Relaxed structures from a DFT study of the bcc Mo(110) / 35.6 O atoms per nm² / bcc Mo(110) junction

They can include metastable forms and reference structures, such as a clean host or a free molecule. Learned potentials proposed many of the starting structures, and made any amorphous part.

One of the parted halves (Mo45O15), relaxed in r2SCAN with the first 16 atoms held:
60
Lattice="7.7178 0 0 2.5726 7.2764 0 0 0 39" pbc="T T F"
Mo 3.859 0 6.5
Mo 1.286 0.91 6.5
Mo 6.432 1.819 6.5
Mo 3.859 2.729 6.5
Mo 1.286 3.638 6.5
Mo 6.432 4.548 6.5
Mo 3.859 5.457 6.5
Mo 9.004 6.367 6.5
Mo 0 0 8.728
Mo 5.145 0.91 8.728
Mo 2.573 1.819 8.728
Mo 7.718 2.729 8.728
Mo 5.145 3.638 8.728
Mo 2.573 4.548 8.728
Mo 7.718 5.457 8.728
Mo 5.145 6.367 8.728
Mo 1.292 3.63 10.941
Mo 6.431 4.553 10.943
Mo 8.993 6.366 10.942
Mo 3.855 0.003 10.965
Mo 1.286 0.909 10.953
Mo 6.431 1.816 10.966
Mo 3.856 2.726 10.952
Mo 3.86 5.457 10.962
Mo 5.152 0.883 13.186
Mo 2.589 1.798 13.228
Mo 7.721 2.712 13.165
Mo 5.146 3.62 13.203
Mo 2.58 4.542 13.157
Mo 7.743 5.427 13.199
Mo 5.17 6.353 13.187
Mo 2.591 7.268 13.21
Mo 3.92 2.727 15.342
Mo 1.248 0.834 15.371
Mo 6.454 1.722 15.373
Mo 6.52 4.477 15.423
Mo 3.929 5.395 15.384
Mo 9.038 6.27 15.443
Mo 1.347 3.588 15.489
Mo 6.457 7.185 15.543
O 7.254 0.432 16.725
O 4.707 1.45 16.702
O 7.402 3.09 16.667
O 4.921 4.233 16.717
O 2.356 4.983 16.694
O 4.769 6.893 16.719
Mo 8.324 4.614 17.747
Mo 5.437 0.061 17.946
Mo 5.911 5.666 17.947
O 1.3 3.223 19.009
O 6.713 4.277 18.997
O 9.134 6.05 19.04
O 6.461 7.186 18.975
O 6.115 1.55 19.153
O 4.291 5.494 19.249
Mo 7.462 2.571 19.814
O 0.71 0.831 20.145
Mo 2.983 6.342 20.067
O 7.246 2.999 21.416
O 2.808 5.702 21.606

One of the parted halves (Mo40O5), relaxed in r2SCAN with the first 16 atoms held:
45
Lattice="7.7178 0 0 2.5726 7.2764 0 0 0 39" pbc="T T F"
Mo 3.838 0.612 29.561
Mo 1.265 1.521 29.561
Mo 6.41 2.431 29.561
Mo 3.838 3.341 29.561
Mo 8.983 4.25 29.561
Mo 6.41 5.16 29.561
Mo 3.838 6.069 29.561
Mo 8.983 6.979 29.561
Mo 7.696 0.612 31.789
Mo 5.124 1.521 31.789
Mo 2.551 2.431 31.789
Mo 7.696 3.341 31.789
Mo 5.124 4.25 31.789
Mo 2.551 5.16 31.789
Mo 7.696 6.069 31.789
Mo 5.124 6.979 31.789
O 6.149 0.152 21.684
O 3.479 1.003 21.719
O 0.897 2.027 21.667
O 3.522 3.867 21.72
O 6.766 4.762 21.704
Mo 7.78 0.598 22.813
Mo 2.553 2.436 22.814
Mo 5.181 4.24 22.818
Mo 7.877 6.001 22.805
Mo 5.111 1.43 22.914
Mo 5.173 6.948 22.917
Mo 7.671 3.281 22.982
Mo 2.614 5.148 22.985
Mo 3.856 0.593 25.049
Mo 1.291 1.485 25.099
Mo 6.424 2.422 25.075
Mo 3.845 3.328 25.112
Mo 8.984 4.238 25.074
Mo 6.422 5.145 25.104
Mo 3.852 6.045 25.084
Mo 9.002 6.98 25.117
Mo 7.702 0.611 27.326
Mo 5.128 1.525 27.35
Mo 2.557 2.425 27.315
Mo 7.697 3.339 27.333
Mo 5.122 4.246 27.332
Mo 2.554 5.164 27.342
Mo 7.696 6.072 27.322
Mo 5.126 6.974 27.352

One of the parted halves (Mo45O16), relaxed in r2SCAN with the first 16 atoms held:
61
Lattice="7.7178 0 0 2.5726 7.2764 0 0 0 39" pbc="T T F"
Mo 3.859 0 6.5
Mo 1.286 0.91 6.5
Mo 6.432 1.819 6.5
Mo 3.859 2.729 6.5
Mo 1.286 3.638 6.5
Mo 6.432 4.548 6.5
Mo 3.859 5.457 6.5
Mo 9.004 6.367 6.5
Mo 0 0 8.728
Mo 5.145 0.91 8.728
Mo 2.573 1.819 8.728
Mo 7.718 2.729 8.728
Mo 5.145 3.638 8.728
Mo 2.573 4.548 8.728
Mo 7.718 5.457 8.728
Mo 5.145 6.367 8.728
Mo 1.286 0.902 10.949
Mo 3.863 2.726 10.946
Mo 1.294 3.627 10.942
Mo 3.862 5.454 10.95
Mo 3.853 0.005 10.957
Mo 6.434 1.814 10.952
Mo 6.43 4.554 10.951
Mo 8.995 6.368 10.951
Mo 5.153 0.887 13.197
Mo 2.591 1.795 13.229
Mo 7.731 2.697 13.174
Mo 5.165 3.617 13.182
Mo 2.595 4.529 13.169
Mo 7.743 5.424 13.18
Mo 5.166 6.354 13.202
Mo 2.589 7.247 13.187
Mo 6.458 1.68 15.388
Mo 3.9 2.66 15.427
Mo 6.478 4.424 15.4
Mo 3.963 5.374 15.404
Mo 9.102 6.29 15.413
Mo 1.327 0.833 15.452
Mo 1.312 3.619 15.5
Mo 6.527 7.085 15.553
O 2.271 2.245 16.583
O 7.284 0.41 16.743
O 4.79 1.363 16.709
O 7.385 3.096 16.679
O 4.928 4.193 16.748
O 2.342 5.002 16.699
O 4.819 6.813 16.74
Mo 8.337 4.581 17.793
Mo 5.479 0.001 17.995
Mo 5.944 5.615 17.979
O 6.721 4.228 19.048
O 6.496 7.143 19.002
O 1.31 3.236 19.09
O 9.18 6.009 19.087
O 6.154 1.499 19.183
O 4.336 5.471 19.3
Mo 7.478 2.542 19.865
Mo 3.026 6.319 20.113
O 0.75 0.809 20.182
O 7.237 2.946 21.47
O 2.855 5.691 21.657

One of the parted halves (Mo40O4), relaxed in r2SCAN with the first 16 atoms held:
44
Lattice="7.7178 0 0 2.5726 7.2764 0 0 0 39" pbc="T T F"
Mo 3.838 0.612 29.561
Mo 1.265 1.521 29.561
Mo 6.41 2.431 29.561
Mo 3.838 3.341 29.561
Mo 8.983 4.25 29.561
Mo 6.41 5.16 29.561
Mo 3.838 6.069 29.561
Mo 8.983 6.979 29.561
Mo 7.696 0.612 31.789
Mo 5.124 1.521 31.789
Mo 2.551 2.431 31.789
Mo 7.696 3.341 31.789
Mo 5.124 4.25 31.789
Mo 2.551 5.16 31.789
Mo 7.696 6.069 31.789
Mo 5.124 6.979 31.789
O 3.589 1.067 21.721
O 0.858 1.985 21.723
O 3.485 3.883 21.699
O 6.152 5.555 21.714
Mo 2.555 2.434 22.816
Mo 5.135 4.175 22.835
Mo 7.717 0.569 22.895
Mo 5.168 1.401 22.92
Mo 7.749 5.932 22.907
Mo 5.222 6.944 22.893
Mo 7.696 3.28 22.978
Mo 2.56 5.189 22.952
Mo 3.853 0.599 25.052
Mo 1.267 1.49 25.092
Mo 6.423 2.414 25.09
Mo 3.855 3.312 25.089
Mo 9.001 4.235 25.08
Mo 6.419 5.145 25.105
Mo 3.85 6.042 25.073
Mo 9 6.959 25.138
Mo 7.695 0.609 27.326
Mo 2.555 2.425 27.322
Mo 7.697 3.339 27.337
Mo 5.123 4.245 27.332
Mo 2.557 5.158 27.344
Mo 7.697 6.075 27.321
Mo 5.122 6.976 27.34
Mo 5.123 1.526 27.352

One of the parted halves (Mo45O14), relaxed in r2SCAN with the first 16 atoms held:
59
Lattice="7.7178 0 0 2.5726 7.2764 0 0 0 39" pbc="T T F"
Mo 3.859 0 6.5
Mo 1.286 0.91 6.5
Mo 6.432 1.819 6.5
Mo 3.859 2.729 6.5
Mo 1.286 3.638 6.5
Mo 6.432 4.548 6.5
Mo 3.859 5.457 6.5
Mo 9.004 6.367 6.5
Mo 0 0 8.728
Mo 5.145 0.91 8.728
Mo 2.573 1.819 8.728
Mo 7.718 2.729 8.728
Mo 5.145 3.638 8.728
Mo 2.573 4.548 8.728
Mo 7.718 5.457 8.728
Mo 5.145 6.367 8.728
Mo 1.292 3.63 10.942
Mo 6.435 4.554 10.944
Mo 8.996 6.366 10.942
Mo 3.856 0.004 10.965
Mo 1.288 0.91 10.952
Mo 6.431 1.816 10.966
Mo 3.858 2.727 10.951
Mo 3.862 5.457 10.963
Mo 5.153 0.887 13.184
Mo 2.587 1.797 13.227
Mo 7.722 2.712 13.167
Mo 5.15 3.62 13.209
Mo 2.585 4.538 13.158
Mo 7.741 5.426 13.199
Mo 5.167 6.352 13.187
Mo 2.588 7.264 13.21
Mo 1.257 0.841 15.368
Mo 6.466 1.724 15.379
Mo 3.931 2.729 15.353
Mo 6.523 4.474 15.435
Mo 3.926 5.391 15.382
Mo 9.041 6.285 15.421
Mo 1.348 3.573 15.483
Mo 6.472 7.194 15.52
O 7.238 0.423 16.738
O 4.715 1.45 16.718
O 7.391 3.083 16.712
O 4.913 4.226 16.73
O 2.337 4.982 16.694
O 4.769 6.919 16.724
Mo 8.318 4.61 17.733
Mo 5.417 0.039 17.947
Mo 5.898 5.708 17.911
O 6.733 4.326 19.011
O 9.169 6.062 19.009
O 6.46 7.183 19.002
O 4.287 5.579 19.236
O 6.077 1.505 19.268
O 0.973 1.167 19.369
Mo 7.414 2.649 19.667
Mo 3.066 6.723 19.777
O 7.632 2.963 21.295
O 2.937 6.585 21.439

One of the parted halves (Mo40O6), relaxed in r2SCAN with the first 16 atoms held:
46
Lattice="7.7178 0 0 2.5726 7.2764 0 0 0 39" pbc="T T F"
Mo 3.838 0.612 29.561
Mo 1.265 1.521 29.561
Mo 6.41 2.431 29.561
Mo 3.838 3.341 29.561
Mo 8.983 4.25 29.561
Mo 6.41 5.16 29.561
Mo 3.838 6.069 29.561
Mo 8.983 6.979 29.561
Mo 7.696 0.612 31.789
Mo 5.124 1.521 31.789
Mo 2.551 2.431 31.789
Mo 7.696 3.341 31.789
Mo 5.124 4.25 31.789
Mo 2.551 5.16 31.789
Mo 7.696 6.069 31.789
Mo 5.124 6.979 31.789
O 6.07 0.115 21.685
O 3.526 1.045 21.701
O 0.888 2.051 21.708
O 3.559 3.796 21.685
O 6.204 5.447 21.671
O 3.528 6.504 21.702
Mo 7.699 0.579 22.819
Mo 2.58 2.415 22.819
Mo 5.207 4.125 22.825
Mo 7.782 5.947 22.825
Mo 5.188 6.884 22.81
Mo 5.134 1.422 22.913
Mo 2.638 5.114 22.914
Mo 7.74 3.274 22.996
Mo 3.865 0.581 25.058
Mo 1.292 1.483 25.102
Mo 6.433 2.412 25.101
Mo 3.856 3.308 25.102
Mo 8.995 4.222 25.1
Mo 6.422 5.143 25.107
Mo 3.862 6.034 25.057
Mo 9.007 6.952 25.104
Mo 7.705 0.605 27.324
Mo 5.125 1.521 27.344
Mo 2.555 2.42 27.324
Mo 7.695 3.34 27.339
Mo 5.121 4.249 27.331
Mo 2.55 5.156 27.342
Mo 7.697 6.07 27.33
Mo 5.126 6.975 27.352
